Relaxed surfaces of Zr4GaN2 (Cmcm)

Miller indices refer to the conventional cell with roughly a = 3.4 Å, b = 11.2 Å, c = 11.7 Å. A slab's termination, or an adsorbate's site, needn't be the most stable one. Unless it was free, the lattice is the bulk crystal's, which may come from another functional.

A (013) slab (12 Ga, 24 N and 48 Zr atoms), relaxed in r2SCAN+rVV10 with the first 33 atoms held:
84
Lattice="3.3806 0 0 0 35.3522 0 0 0 25.698" pbc="T T F"
Zr 0 3.25 10.8
Ga 0 21.262 10.916
Zr 0 16.802 11.141
N 1.69 33.206 11.233
Zr 0 34.729 11.228
Zr 1.69 13.898 11.426
Zr 0 31.574 11.426
Zr 0 28.419 11.625
N 1.69 29.942 11.619
Zr 0 10.993 11.711
Ga 0 6.533 11.936
N 1.69 17.996 12.086
Zr 0 24.545 12.052
Zr 1.69 8.512 12.621
N 0 15.062 12.587
Ga 1.69 26.524 12.737
Zr 1.69 4.639 13.048
Zr 1.69 22.064 12.961
N 0 3.116 13.053
Zr 1.69 1.484 13.247
Zr 0 19.16 13.247
Zr 1.69 33.681 13.445
N 0 35.204 13.44
Zr 1.69 16.256 13.532
Ga 1.69 11.795 13.756
N 0 23.258 13.906
Zr 1.69 29.807 13.872
Zr 0 13.775 14.441
N 1.69 20.324 14.407
Ga 0 31.787 14.557
Zr 0 27.326 14.782
N 1.69 8.378 14.874
Zr 0 9.901 14.868
Zr 0 6.348 7.565
N 1.69 22.687 7.599
Zr 0 24.143 7.635
Zr 0 0.528 7.878
N 1.69 19.466 7.884
Zr 1.69 3.379 8.04
Zr 0 18.079 7.957
Zr 0 21.113 8.025
Ga 0 31.376 8.315
N 1.69 7.514 8.431
Zr 0 13.975 8.574
N 0 4.575 8.909
Ga 1.69 16.077 9.043
Zr 1.69 33.412 9.017
Zr 1.69 11.468 9.251
Zr 1.69 29.409 9.346
N 0 27.878 9.428
Zr 0 8.559 9.683
N 0 24.679 9.75
Zr 1.69 26.346 9.676
Zr 1.69 5.738 9.909
Zr 1.69 23.177 9.862
Ga 1.69 1.213 9.99
N 0 12.683 10.26
Zr 1.69 19.28 10.252
N 1.69 9.824 10.765
Zr 0 6.772 15.05
Zr 1.69 24.453 15.019
N 1.69 5.148 15.203
Zr 0 3.564 15.26
Zr 0 21.568 15.402
Ga 0 17.019 15.642
N 1.69 28.427 15.682
Zr 0 35.131 15.747
Zr 1.69 19.122 16.147
N 0 25.616 16.201
Ga 1.69 1.854 16.56
Zr 1.69 11.971 16.658
Zr 1.69 15.011 16.713
N 0 13.626 16.796
Zr 0 29.714 16.923
Zr 1.69 32.603 16.888
Zr 1.69 8.927 17.132
N 0 10.449 17.063
Zr 1.69 26.774 17.235
N 0 33.708 17.222
Zr 1.69 4.999 17.343
Ga 1.69 22.008 17.577
N 1.69 30.656 17.607
Zr 0 24.222 17.837
Ga 0 6.957 18.146

A (012) slab (10 Ga, 20 N and 40 Zr atoms), relaxed in r2SCAN+rVV10 with the first 28 atoms held:
70
Lattice="3.3806 0 0 0 25.0932 0 0 0 28.6243" pbc="T T F"
N 0 3.264 11.782
Ga 1.69 24.956 12.466
Zr 0 12.725 12.629
Zr 0 16.619 12.768
Zr 1.69 4.308 12.891
Zr 0 7.223 13.03
N 1.69 18.127 12.984
Zr 0 19.77 13.03
N 1.69 21.413 13.075
Zr 1.69 10.138 13.169
Zr 0 22.92 13.291
Zr 0 1.722 13.43
Ga 1.69 14.584 13.594
N 1.69 8.207 14.347
N 0 11.183 14.277
Ga 0 4.805 15.03
Zr 1.69 17.667 15.194
Zr 1.69 21.562 15.333
Zr 0 9.251 15.455
N 0 23.069 15.549
N 0 1.262 15.64
Zr 1.69 12.166 15.594
Zr 1.69 24.712 15.594
Zr 0 15.081 15.734
Zr 1.69 2.77 15.856
Zr 1.69 6.664 15.995
Ga 0 19.526 16.159
N 1.69 16.125 16.842
Zr 0 2.765 7.64
Zr 0 6.917 7.632
N 1.69 8.299 7.767
Zr 1.69 0.213 8.027
N 1.69 11.521 7.965
Zr 0 9.902 8.16
Zr 0 12.958 8.209
Ga 1.69 4.779 8.387
N 0 1.243 9.128
N 1.69 23.633 9.381
Ga 0 19.951 9.964
Zr 1.69 7.769 10.081
Zr 1.69 11.669 10.27
N 0 13.169 10.376
Zr 0 24.504 10.353
Zr 1.69 2.307 10.456
Zr 1.69 14.833 10.536
N 0 16.369 10.521
Zr 0 5.181 10.565
Zr 1.69 17.904 10.659
Zr 1.69 21.905 10.789
Ga 0 9.611 11.066
N 1.69 6.223 11.704
N 0 13.167 16.892
Ga 1.69 9.702 17.652
Zr 0 22.648 17.723
Zr 0 4.566 17.918
Zr 0 1.487 17.99
N 1.69 2.991 18.105
Zr 1.69 14.23 18.068
Zr 0 17.118 18.133
N 1.69 6.176 18.307
Zr 1.69 19.987 18.313
Zr 0 7.56 18.422
Zr 0 11.713 18.448
Ga 1.69 24.502 18.926
N 0 21.069 19.375
N 1.69 18.101 19.483
Ga 0 14.375 20.286
Zr 1.69 21.957 20.474
Zr 0 19.164 20.671
Zr 1.69 16.516 20.905

A (152) slab (12 Ga, 24 N and 48 Zr atoms), relaxed in r2SCAN+rVV10 with the first 32 atoms held:
84
Lattice="10.121 0 0 -4.475 12.1415 0 0 0 25.2874" pbc="T T F"
N 3.902 2.064 10.706
Zr 4.522 10.059 11.041
Ga 5.453 5.716 11.127
N -3.396 9.498 11.144
Zr 6.127 2.652 11.216
Zr -1.171 8.722 11.216
N 1.054 7.947 11.287
Ga 2.326 11.729 11.304
Zr 3.257 7.386 11.39
N 8.352 3.24 11.726
Zr 8.017 5.465 11.907
Zr 8.997 1.098 12.064
Zr 0.434 3.636 12.137
Zr -3.061 11.41 12.295
N 1.079 1.494 12.476
Zr 1.699 9.49 12.811
Ga 2.63 5.146 12.898
N 3.902 8.928 12.915
Zr 3.304 2.082 12.986
Zr 6.127 8.153 12.986
N -1.769 7.377 13.057
Ga -0.497 11.16 13.075
Zr 0.434 6.816 13.161
N 5.529 2.67 13.496
Zr 5.194 4.895 13.677
Zr 6.174 0.528 13.835
Zr 7.732 3.066 13.908
Zr 4.237 10.841 14.065
N 8.377 0.924 14.246
Zr -1.124 8.92 14.582
Ga -0.193 4.576 14.668
N 1.079 8.358 14.685
Ga 0.813 6.837 7.475
Zr 0.169 11.153 7.543
Ga 2.221 0.807 7.634
Zr -1.455 8.552 7.819
N 2.238 10.714 7.813
Zr 1.798 3.894 7.909
N 6.616 9.144 7.957
Zr 4.317 9.91 7.952
N 3.852 4.343 8.17
Zr 3.386 6.566 8.439
Zr 4.438 2.17 8.526
Zr 5.973 4.695 8.662
Zr 7.029 0.471 8.804
N 6.646 2.672 8.907
Ga 9.703 0.345 9.043
Ga -1.802 6.132 9.081
N -0.616 10.027 9.291
Zr -2.798 10.694 9.267
Zr 1.604 9.254 9.445
N 3.849 8.491 9.487
Zr 8.818 3.238 9.597
Zr 6.113 7.909 9.583
N 1.012 3.793 9.951
Zr 0.744 6.045 10.132
Zr 1.674 1.665 10.297
Zr 3.282 4.181 10.438
Zr -0.231 11.97 10.531
Zr 0.527 1.469 14.727
Zr 3.347 7.625 14.748
Ga -3.311 10.561 14.813
N 5.524 6.784 14.919
Zr 7.726 6.214 15.044
N 2.738 2.071 15.254
Zr 2.319 4.276 15.477
Zr -1.08 12.076 15.634
Zr 4.917 2.511 15.696
Zr 1.405 10.296 15.865
N 5.591 0.38 15.969
Zr 7.841 0.897 16.338
Zr 0.708 7.018 16.321
N 2.712 6.23 16.359
N -1.692 7.906 16.443
Zr 6.239 8.368 16.357
Ga 7.039 3.887 16.677
Zr 4.705 5.674 16.69
Ga 3.929 9.844 16.787
N -0.092 1.388 17.082
Zr -0.477 3.446 17.115
Zr -4.008 11.459 17.283
Zr 2.094 1.822 17.379
Zr -1.323 9.724 17.557
N -1.964 11.809 17.667

A (116) slab (14 Ga, 28 N and 56 Zr atoms), relaxed in r2SCAN+rVV10 with the first 34 atoms held:
98
Lattice="5.8192 0 0 0.0726 22.5896 0 0 0 26.6303" pbc="T T F"
Zr 4.992 14.533 11.158
N 0.925 3.788 11.416
Zr 3.028 7.265 11.598
Ga 2.756 21.771 11.63
Zr 1.809 1.782 12.025
Ga 2.154 9.865 11.994
N 3.913 5.259 12.207
Zr 5.478 8.998 12.51
Zr 5.737 17.104 12.465
Zr 4.837 3.134 12.639
N 0.057 13.042 12.632
Zr 1.964 14.429 12.639
N 3.87 15.816 12.647
Zr 4.01 11.754 12.813
Zr 4.269 19.859 12.769
N 5.762 1.009 13.071
Zr 2.046 4.486 13.253
Ga 1.774 18.992 13.285
Ga 1.172 7.086 13.649
Zr 0.9 21.592 13.68
N 2.931 2.48 13.862
Zr 4.755 14.324 14.12
Zr 4.496 6.219 14.165
Zr 3.855 0.354 14.294
N 4.895 10.262 14.287
Zr 0.982 11.649 14.294
N 2.888 13.036 14.302
Zr 3.287 17.08 14.424
Zr 3.028 8.974 14.469
N 4.852 20.819 14.726
Zr 1.064 1.706 14.908
Ga 0.792 16.213 14.94
Ga 0.19 4.306 15.304
Zr 5.737 18.813 15.336
Zr 2.382 2.634 7.399
N 0.753 1.463 7.838
Ga 4.328 4.774 7.928
Zr 1.322 19.948 7.925
N 2.99 21.206 7.931
Zr 4.722 0.148 8.008
Zr 1.204 5.55 7.989
Zr 2.043 11.244 8.039
N 2.725 9.282 8.315
Zr 5.079 12.73 8.273
Ga 4.154 15.409 8.571
Zr 3.696 7.4 8.663
N 0.155 10.807 8.939
Zr 1.781 0.054 9.104
Zr 1.597 14.556 9.214
N 2.06 18.634 9.334
N 5.858 21.317 9.261
Zr 0.218 2.967 9.433
Zr 3.958 19.978 9.444
Zr 0.978 8.703 9.506
Zr 0.202 17.337 9.479
N 1.912 6.564 9.781
Ga 3.596 1.948 9.864
Zr 4.09 10.082 9.894
Zr 2.8 4.536 10.349
Ga 3.194 12.678 10.28
N 4.83 7.994 10.515
Zr 0.865 19.901 10.844
Zr 0.692 11.822 10.91
N 1.033 15.839 10.937
Zr 5.814 5.927 11.025
Zr 2.949 17.221 10.955
N 4.886 18.529 10.979
Zr 5.165 0.057 11.141
N 2.025 22.28 15.471
Zr 3.754 11.534 15.794
Zr 3.611 3.308 15.859
Zr 5.759 8.895 15.94
Zr 2.944 20.155 15.878
N 3.87 7.532 16.005
N 1.888 10.237 15.962
Zr 2.256 14.281 16.037
Zr 2.048 6.171 16.141
N 3.933 18.022 16.43
Ga 5.579 13.367 16.625
Zr 0.141 21.533 16.554
Zr 4.811 15.993 17.107
N 1.044 19.505 17.139
Ga 5.258 1.502 17.327
Zr 4.942 6.117 17.286
Zr 2.621 0.542 17.362
N 3.043 4.753 17.426
N 0.898 7.489 17.367
Zr 2.604 8.778 17.465
Zr 1.944 17.315 17.564
Zr 1.275 11.468 17.711
Zr 1.39 3.611 17.83
N 2.954 15.268 17.887
Zr 4.966 18.812 18.245
Ga 4.482 10.7 18.396
N 0.086 17.027 18.51
Zr 3.605 13.43 18.583
Zr 1.798 20.479 18.854
Ga 4.386 21.511 18.854

A (132) slab (10 Ga, 20 N and 40 Zr atoms), relaxed in r2SCAN+rVV10:
70
Lattice="7.5313 0 0 -2.9788 12.5924 0 0 0 26.1272" pbc="T T F"
Zr 2.017 8.693 7.649
Ga 3.948 0.527 7.939
Zr 1.303 0.691 8.051
N 0.016 9.14 8.155
N 0.747 2.678 8.381
Zr -0.119 4.631 8.538
Zr 6.07 2.061 8.585
N 5.239 4.095 8.613
Ga 2.103 6.209 8.622
Zr 2.984 3.345 8.72
Zr 5.256 9.524 8.684
N 2.879 10.052 8.967
Zr 4.728 6.197 9.052
Zr 0.718 10.62 9.475
Zr -0.052 7.65 9.757
Zr 3.393 11.987 9.992
N 5.223 8.039 10.25
Ga -1.501 11.927 10.351
Zr 3.748 0.979 10.736
N 5.978 1.572 10.738
Zr 0.667 2.338 10.825
Zr 2.948 8.613 10.794
N 2.929 3.104 10.884
Zr 5.139 3.659 10.888
Ga -0.207 5.291 11.184
Zr 2.475 5.3 11.256
N 0.735 9.186 11.256
Zr -1.431 9.505 11.752
Zr 5.135 6.711 12.106
N 2.924 7.086 12.55
Zr 1.216 11.016 12.526
Ga 3.888 10.954 12.516
N 3.726 0.582 12.988
Zr 5.958 1.335 13.064
N 0.658 2.088 13.139
Zr 2.852 2.684 13.061
Zr 0.703 7.631 13.064
Zr -1.447 12.578 13.066
Zr 0.189 4.246 13.601
Ga 5.048 4.308 13.611
N -1.519 8.176 13.577
Zr 3.801 8.551 14.021
Zr 2.836 5.757 14.375
N 0.67 6.077 14.871
Zr -1.069 9.962 14.871
Ga 1.612 9.971 14.943
Zr 3.798 11.603 15.24
N -1.523 12.158 15.243
Zr 3.717 0.332 15.302
Zr -1.543 6.649 15.333
N 5.937 1.098 15.389
Zr 0.636 1.691 15.391
Ga 2.906 3.336 15.776
N 3.713 7.223 15.878
Zr 5.543 3.276 16.135
Zr 1.457 7.612 16.37
Zr 0.687 4.643 16.653
Zr 4.209 9.065 17.075
N 6.057 5.21 17.16
Zr 3.68 5.738 17.443
Zr -1.579 11.917 17.407
Zr 5.845 0.609 17.543
Ga -0.698 9.053 17.506
N 3.697 11.167 17.514
Zr 1.524 10.631 17.589
N 0.658 12.585 17.746
N 1.389 6.123 17.972
Zr 3.081 1.979 18.076
Ga 0.436 2.143 18.189
Zr -0.612 6.569 18.478
